Relaxed structures from a DFT study of SiCl2CH2CHCH2 adsorbed on Ni/Si-terminated NiSi(111)

They can include metastable forms and reference structures, such as a clean host or a free molecule. Learned potentials proposed many of the starting structures, and made any amorphous part.

A slab (C3Cl2H5Ni42Si49), relaxed in rev-vdW-DF2 with the first 51 atoms held:
101
Lattice="12.2077 0 0 -3.6401 9.4845 0 0 0 25" pbc="T T F"
Si 10.925 0.632 6
Si 5.643 3.794 6
Si 0.36 6.955 6
Ni 10.224 2.833 6.214
Ni 4.942 5.995 6.214
Ni -0.341 9.156 6.214
Si 5.426 0.475 6.349
Si 0.144 3.637 6.349
Si 7.069 6.798 6.349
Si 1.746 1.488 6.425
Si 8.671 4.65 6.425
Si 3.389 7.811 6.425
Ni 3.874 2.291 6.56
Ni -1.409 5.453 6.56
Ni 5.516 8.614 6.56
Si 8.455 1.331 6.774
Si 3.172 4.492 6.774
Si -2.11 7.654 6.774
Ni 6.365 2.25 7.511
Ni 1.083 5.412 7.511
Ni 8.008 8.573 7.511
Ni -0.119 1.743 7.78
Ni 6.806 4.905 7.78
Ni 1.523 8.066 7.78
Si 9.998 2.662 8.517
Si 4.716 5.824 8.517
Si -0.567 8.985 8.517
Ni 2.372 1.702 8.731
Ni 9.297 4.863 8.731
Ni 4.015 8.025 8.731
Si 6.102 0.357 8.942
Si 4.499 2.505 8.866
Si 0.82 3.518 8.942
Si -0.783 5.667 8.866
Si 7.745 6.68 8.942
Si 6.142 8.828 8.866
Ni 8.229 1.16 9.077
Ni 2.947 4.321 9.077
Ni -2.336 7.483 9.077
Si 0.603 0.2 9.291
Si 7.528 3.361 9.291
Si 2.246 6.522 9.291
Ni 10.721 1.119 10.028
Ni 5.438 4.28 10.028
Ni 0.156 7.441 10.028
Ni 4.236 0.612 10.296
Ni -1.046 3.773 10.296
Ni 5.879 6.934 10.296
Si 2.147 1.531 11.033
Si 9.072 4.692 11.033
Si 3.789 7.854 11.033
Ni 6.726 0.574 11.249
Ni 8.367 6.889 11.249
Ni 1.422 3.724 11.27
Si 8.861 1.368 11.407
Si 3.571 4.49 11.396
Si -1.692 7.675 11.424
Si 6.826 8.714 11.425
Si 5.186 2.368 11.505
Si -0.111 5.541 11.472
Ni 0.4 0.002 11.577
Ni 7.332 3.179 11.586
Ni 2.029 6.33 11.597
Si -0.32 2.219 11.767
Si 6.606 5.375 11.752
Si 1.342 8.556 11.796
Ni 9.736 3.138 12.635
Ni 4.461 6.284 12.555
Ni -0.763 9.47 12.552
Ni -2 5.762 12.849
Ni 4.943 8.911 12.799
Ni 3.297 2.598 12.886
Si 8.191 6.562 13.6
Ni 7.421 8.795 13.642
Si 6.628 0.31 13.662
Ni 5.87 2.538 13.719
Si 1.226 3.425 13.675
Ni 0.431 5.663 13.699
Si 0.974 0.011 13.939
Si 9.531 1.15 13.93
Ni -0.484 1.805 13.932
Si 4.138 4.4 13.971
Ni 6.293 5.063 13.968
Si 2.552 6.373 13.968
Si -1.024 7.548 14.02
Ni 1.174 8.205 13.994
Si 5.84 7.285 14.139
Si 4.285 0.94 14.227
Si 8.017 3.536 14.162
Si -1.147 4.092 14.287
C 8.753 3.846 16.007
C 10.291 4.007 16.044
Si 6.263 5.168 16.153
H 8.531 5.969 16.445
H 8.472 2.903 16.511
H 10.774 3.182 16.591
H -1.637 4.939 16.564
Cl 5.564 7.258 16.613
C 8.05 5.015 16.735
Cl 5.051 4.054 17.436
H 8.141 4.916 17.83

A slab (C3Cl2H5Ni42Si49), relaxed in rev-vdW-DF2 with the first 51 atoms held:
101
Lattice="12.2077 0 0 -3.6401 9.4845 0 0 0 25" pbc="T T F"
Si 10.925 0.632 6
Si 5.643 3.794 6
Si 0.36 6.955 6
Ni 10.224 2.833 6.214
Ni 4.942 5.995 6.214
Ni -0.341 9.156 6.214
Si 5.426 0.475 6.349
Si 0.144 3.637 6.349
Si 7.069 6.798 6.349
Si 1.746 1.488 6.425
Si 8.671 4.65 6.425
Si 3.389 7.811 6.425
Ni 3.874 2.291 6.56
Ni -1.409 5.453 6.56
Ni 5.516 8.614 6.56
Si 8.455 1.331 6.774
Si 3.172 4.492 6.774
Si -2.11 7.654 6.774
Ni 6.365 2.25 7.511
Ni 1.083 5.412 7.511
Ni 8.008 8.573 7.511
Ni -0.119 1.743 7.78
Ni 6.806 4.905 7.78
Ni 1.523 8.066 7.78
Si 9.998 2.662 8.517
Si 4.716 5.824 8.517
Si -0.567 8.985 8.517
Ni 2.372 1.702 8.731
Ni 9.297 4.863 8.731
Ni 4.015 8.025 8.731
Si 6.102 0.357 8.942
Si 4.499 2.505 8.866
Si 0.82 3.518 8.942
Si -0.783 5.667 8.866
Si 7.745 6.68 8.942
Si 6.142 8.828 8.866
Ni 8.229 1.16 9.077
Ni 2.947 4.321 9.077
Ni -2.336 7.483 9.077
Si 0.603 0.2 9.291
Si 7.528 3.361 9.291
Si 2.246 6.522 9.291
Ni 10.721 1.119 10.028
Ni 5.438 4.28 10.028
Ni 0.156 7.441 10.028
Ni 4.236 0.612 10.296
Ni -1.046 3.773 10.296
Ni 5.879 6.934 10.296
Si 2.147 1.531 11.033
Si 9.072 4.692 11.033
Si 3.789 7.854 11.033
Ni 8.365 6.894 11.243
Ni 6.71 0.564 11.251
Ni 1.447 3.727 11.25
Si 8.855 1.323 11.421
Si 3.59 4.514 11.422
Si -0.109 5.539 11.421
Si -1.722 7.7 11.371
Si 5.175 2.379 11.464
Si 6.826 8.691 11.524
Ni 0.394 0.03 11.596
Ni 7.308 3.169 11.589
Ni 2.038 6.323 11.556
Si -0.334 2.233 11.775
Si 6.621 5.393 11.791
Si 1.328 8.543 11.801
Ni 9.749 3.121 12.53
Ni 4.508 6.307 12.558
Ni -0.839 9.452 12.626
Ni 3.282 2.605 12.816
Ni -1.979 5.728 12.823
Ni 4.928 8.933 12.883
Si 6.502 0.281 13.646
Si 1.264 3.36 13.634
Ni 0.494 5.596 13.607
Ni 5.708 2.497 13.698
Si 8.26 6.654 13.655
Si -0.985 7.46 13.83
Ni 7.463 8.877 13.763
Ni -0.569 1.888 13.94
Si 2.599 6.312 13.897
Si 7.847 3.177 13.953
Si 4.253 4.372 14.021
Ni 6.457 5.029 13.982
Si 9.474 1.231 14.06
Ni 1.152 8.153 14.063
Si 1.033 0.285 14.182
Si -1.092 4.064 14.21
Si 5.907 7.255 14.221
Si 4.082 0.967 14.295
C 1.857 0.369 15.956
C 3.262 1.001 16.043
H 3.157 2.073 16.29
Si 1.203 8.153 16.325
H -1.764 8.811 16.321
H 1.144 0.912 16.598
C 4.199 0.31 17.049
Cl 3.159 7.88 17.075
H 5.089 0.938 17.227
Cl 0.11 6.594 17.237
H 3.712 0.14 18.024

A slab (C3Cl2H5Ni42Si49), relaxed in rev-vdW-DF2 with the first 51 atoms held:
101
Lattice="12.2077 0 0 -3.6401 9.4845 0 0 0 25" pbc="T T F"
Si 10.925 0.632 6
Si 5.643 3.794 6
Si 0.36 6.955 6
Ni 10.224 2.833 6.214
Ni 4.942 5.995 6.214
Ni -0.341 9.156 6.214
Si 5.426 0.475 6.349
Si 0.144 3.637 6.349
Si 7.069 6.798 6.349
Si 1.746 1.488 6.425
Si 8.671 4.65 6.425
Si 3.389 7.811 6.425
Ni 3.874 2.291 6.56
Ni -1.409 5.453 6.56
Ni 5.516 8.614 6.56
Si 8.455 1.331 6.774
Si 3.172 4.492 6.774
Si -2.11 7.654 6.774
Ni 6.365 2.25 7.511
Ni 1.083 5.412 7.511
Ni 8.008 8.573 7.511
Ni -0.119 1.743 7.78
Ni 6.806 4.905 7.78
Ni 1.523 8.066 7.78
Si 9.998 2.662 8.517
Si 4.716 5.824 8.517
Si -0.567 8.985 8.517
Ni 2.372 1.702 8.731
Ni 9.297 4.863 8.731
Ni 4.015 8.025 8.731
Si 6.102 0.357 8.942
Si 4.499 2.505 8.866
Si 0.82 3.518 8.942
Si -0.783 5.667 8.866
Si 7.745 6.68 8.942
Si 6.142 8.828 8.866
Ni 8.229 1.16 9.077
Ni 2.947 4.321 9.077
Ni -2.336 7.483 9.077
Si 0.603 0.2 9.291
Si 7.528 3.361 9.291
Si 2.246 6.522 9.291
Ni 10.721 1.119 10.028
Ni 5.438 4.28 10.028
Ni 0.156 7.441 10.028
Ni 4.236 0.612 10.296
Ni -1.046 3.773 10.296
Ni 5.879 6.934 10.296
Si 2.147 1.531 11.033
Si 9.072 4.692 11.033
Si 3.789 7.854 11.033
Ni 6.735 0.555 11.22
Ni 1.435 3.737 11.231
Ni 8.35 6.892 11.272
Si 8.873 1.36 11.415
Si 5.189 2.379 11.435
Si 3.562 4.534 11.377
Si -1.712 7.658 11.405
Si -0.107 5.529 11.506
Si 6.818 8.705 11.471
Ni 0.385 0.013 11.602
Ni 7.323 3.169 11.577
Ni 2.034 6.35 11.592
Si -0.303 2.239 11.797
Si 6.615 5.386 11.774
Si 1.304 8.551 11.807
Ni 9.792 3.154 12.555
Ni 4.442 6.291 12.62
Ni -0.815 9.448 12.556
Ni 3.286 2.586 12.784
Ni 4.924 8.936 12.817
Ni -1.996 5.779 12.883
Si 6.57 0.276 13.597
Si 1.337 3.535 13.645
Ni 5.78 2.495 13.65
Ni 0.514 5.746 13.732
Si 8.134 6.611 13.684
Ni 7.334 8.834 13.713
Si 7.896 3.209 13.945
Si 4.293 4.288 13.855
Si 0.9 0.034 13.972
Si 9.528 1.234 14.013
Ni -0.47 1.891 13.988
Ni 6.434 5.005 13.95
Si -1.105 7.57 14.008
Si 2.643 6.609 14.096
Ni 1.058 8.297 14.08
Si 4.188 0.988 14.156
Si -1.028 4.104 14.241
Si 5.719 7.281 14.313
C 3.434 6.588 15.908
C 4.761 7.359 15.982
H 3.659 5.514 16.064
H 4.578 8.434 16.154
Si 1.353 8.509 16.32
H 5.383 6.996 16.818
C 2.354 7.009 16.914
Cl 6.108 0.696 17
H 1.614 6.196 17.022
Cl -0.393 8.578 17.483
H 2.775 7.217 17.912

A slab (C3Cl2H5Ni42Si49), relaxed in rev-vdW-DF2 with the first 51 atoms held:
101
Lattice="12.2077 0 0 -3.6401 9.4845 0 0 0 25" pbc="T T F"
Si 10.925 0.632 6
Si 5.643 3.794 6
Si 0.36 6.955 6
Ni 10.224 2.833 6.214
Ni 4.942 5.995 6.214
Ni -0.341 9.156 6.214
Si 5.426 0.475 6.349
Si 0.144 3.637 6.349
Si 7.069 6.798 6.349
Si 1.746 1.488 6.425
Si 8.671 4.65 6.425
Si 3.389 7.811 6.425
Ni 3.874 2.291 6.56
Ni -1.409 5.453 6.56
Ni 5.516 8.614 6.56
Si 8.455 1.331 6.774
Si 3.172 4.492 6.774
Si -2.11 7.654 6.774
Ni 6.365 2.25 7.511
Ni 1.083 5.412 7.511
Ni 8.008 8.573 7.511
Ni -0.119 1.743 7.78
Ni 6.806 4.905 7.78
Ni 1.523 8.066 7.78
Si 9.998 2.662 8.517
Si 4.716 5.824 8.517
Si -0.567 8.985 8.517
Ni 2.372 1.702 8.731
Ni 9.297 4.863 8.731
Ni 4.015 8.025 8.731
Si 6.102 0.357 8.942
Si 4.499 2.505 8.866
Si 0.82 3.518 8.942
Si -0.783 5.667 8.866
Si 7.745 6.68 8.942
Si 6.142 8.828 8.866
Ni 8.229 1.16 9.077
Ni 2.947 4.321 9.077
Ni -2.336 7.483 9.077
Si 0.603 0.2 9.291
Si 7.528 3.361 9.291
Si 2.246 6.522 9.291
Ni 10.721 1.119 10.028
Ni 5.438 4.28 10.028
Ni 0.156 7.441 10.028
Ni 4.236 0.612 10.296
Ni -1.046 3.773 10.296
Ni 5.879 6.934 10.296
Si 2.147 1.531 11.033
Si 9.072 4.692 11.033
Si 3.789 7.854 11.033
Ni 6.726 0.555 11.242
Ni 1.451 3.731 11.205
Ni 8.364 6.893 11.233
Si 8.864 1.353 11.412
Si 3.576 4.525 11.436
Si -1.7 7.672 11.417
Si 5.173 2.372 11.453
Si -0.099 5.528 11.483
Si 6.819 8.705 11.46
Ni 0.387 0.014 11.573
Ni 7.322 3.17 11.569
Ni 2.042 6.345 11.598
Si 6.623 5.386 11.747
Si -0.296 2.24 11.791
Si 1.303 8.557 11.782
Ni 9.788 3.144 12.538
Ni -0.819 9.472 12.55
Ni 4.427 6.267 12.698
Ni 3.306 2.623 12.839
Ni -1.998 5.784 12.843
Ni 4.924 8.939 12.834
Si 6.533 0.229 13.641
Si 1.294 3.498 13.595
Si 8.197 6.65 13.637
Ni 5.778 2.491 13.661
Ni 0.468 5.742 13.688
Ni 7.38 8.874 13.662
Si 0.93 0.095 13.945
Si 7.897 3.155 13.95
Ni 6.515 4.992 13.906
Si 9.523 1.227 14.001
Ni -0.495 1.9 13.979
Si -1.114 7.569 14.041
Ni 1.04 8.275 13.96
Si 4.331 4.277 14.092
Si 2.578 6.636 14.103
Si 4.185 0.981 14.231
Si -1.046 4.11 14.219
Si 5.845 7.274 14.236
C 3.66 4.658 15.857
C 2.923 6.009 15.93
H 3.003 3.822 16.149
H 1.885 5.836 16.265
H 4.529 4.63 16.536
Si 5.341 7.477 16.516
H 2.98 7.99 16.835
C 3.547 7.043 16.88
Cl 5.65 9.42 17.201
Cl 6.632 6.255 17.603
H 3.487 6.685 17.924

A slab (C3Cl2H5Ni42Si49), relaxed in rev-vdW-DF2 with the first 51 atoms held:
101
Lattice="12.2077 0 0 -3.6401 9.4845 0 0 0 25" pbc="T T F"
Si 10.925 0.632 6
Si 5.643 3.794 6
Si 0.36 6.955 6
Ni 10.224 2.833 6.214
Ni 4.942 5.995 6.214
Ni -0.341 9.156 6.214
Si 5.426 0.475 6.349
Si 0.144 3.637 6.349
Si 7.069 6.798 6.349
Si 1.746 1.488 6.425
Si 8.671 4.65 6.425
Si 3.389 7.811 6.425
Ni 3.874 2.291 6.56
Ni -1.409 5.453 6.56
Ni 5.516 8.614 6.56
Si 8.455 1.331 6.774
Si 3.172 4.492 6.774
Si -2.11 7.654 6.774
Ni 6.365 2.25 7.511
Ni 1.083 5.412 7.511
Ni 8.008 8.573 7.511
Ni -0.119 1.743 7.78
Ni 6.806 4.905 7.78
Ni 1.523 8.066 7.78
Si 9.998 2.662 8.517
Si 4.716 5.824 8.517
Si -0.567 8.985 8.517
Ni 2.372 1.702 8.731
Ni 9.297 4.863 8.731
Ni 4.015 8.025 8.731
Si 6.102 0.357 8.942
Si 4.499 2.505 8.866
Si 0.82 3.518 8.942
Si -0.783 5.667 8.866
Si 7.745 6.68 8.942
Si 6.142 8.828 8.866
Ni 8.229 1.16 9.077
Ni 2.947 4.321 9.077
Ni -2.336 7.483 9.077
Si 0.603 0.2 9.291
Si 7.528 3.361 9.291
Si 2.246 6.522 9.291
Ni 10.721 1.119 10.028
Ni 5.438 4.28 10.028
Ni 0.156 7.441 10.028
Ni 4.236 0.612 10.296
Ni -1.046 3.773 10.296
Ni 5.879 6.934 10.296
Si 2.147 1.531 11.033
Si 9.072 4.692 11.033
Si 3.789 7.854 11.033
Ni 8.356 6.886 11.249
Ni 6.714 0.553 11.253
Ni 1.407 3.731 11.268
Si 8.866 1.333 11.417
Si 5.162 2.376 11.429
Si 3.569 4.497 11.43
Si -1.703 7.65 11.413
Ni 7.318 3.142 11.549
Si -0.108 5.539 11.486
Ni 2.032 6.303 11.52
Si 6.809 8.705 11.463
Ni -3.257 9.478 11.583
Si -0.304 2.202 11.779
Si 6.625 5.366 11.797
Si 1.313 8.527 11.805
Ni 9.797 3.128 12.529
Ni -0.805 9.449 12.53
Ni 4.456 6.26 12.665
Ni 3.275 2.614 12.801
Ni 4.922 8.947 12.848
Ni -1.981 5.764 12.861
Ni 5.77 2.498 13.625
Si 8.208 6.586 13.642
Si 6.545 0.261 13.651
Ni 0.51 5.705 13.699
Ni 7.379 8.818 13.692
Si 2.534 6.684 13.775
Si 0.945 0.044 13.947
Si 7.899 3.188 13.891
Si 9.518 1.231 14.047
Ni -0.484 1.815 13.97
Si -1.092 7.551 14.033
Ni 1.044 8.302 14.033
Si 1.427 3.309 14.13
Si -0.937 4.033 14.095
Si 4.253 4.292 14.053
Ni 6.448 5.02 14.069
Si 4.168 1.003 14.191
Si 5.836 7.269 14.191
C 3.43 4.383 15.841
C 2.225 3.439 15.898
H 3.053 5.416 15.946
H 2.553 2.41 16.14
Si 6.054 5.108 16.233
Cl 5.272 7.314 16.456
H 1.489 3.745 16.661
H 4.842 3.124 16.948
C 4.54 4.187 16.89
Cl 7.579 5.094 17.643
H 4.238 4.507 17.901
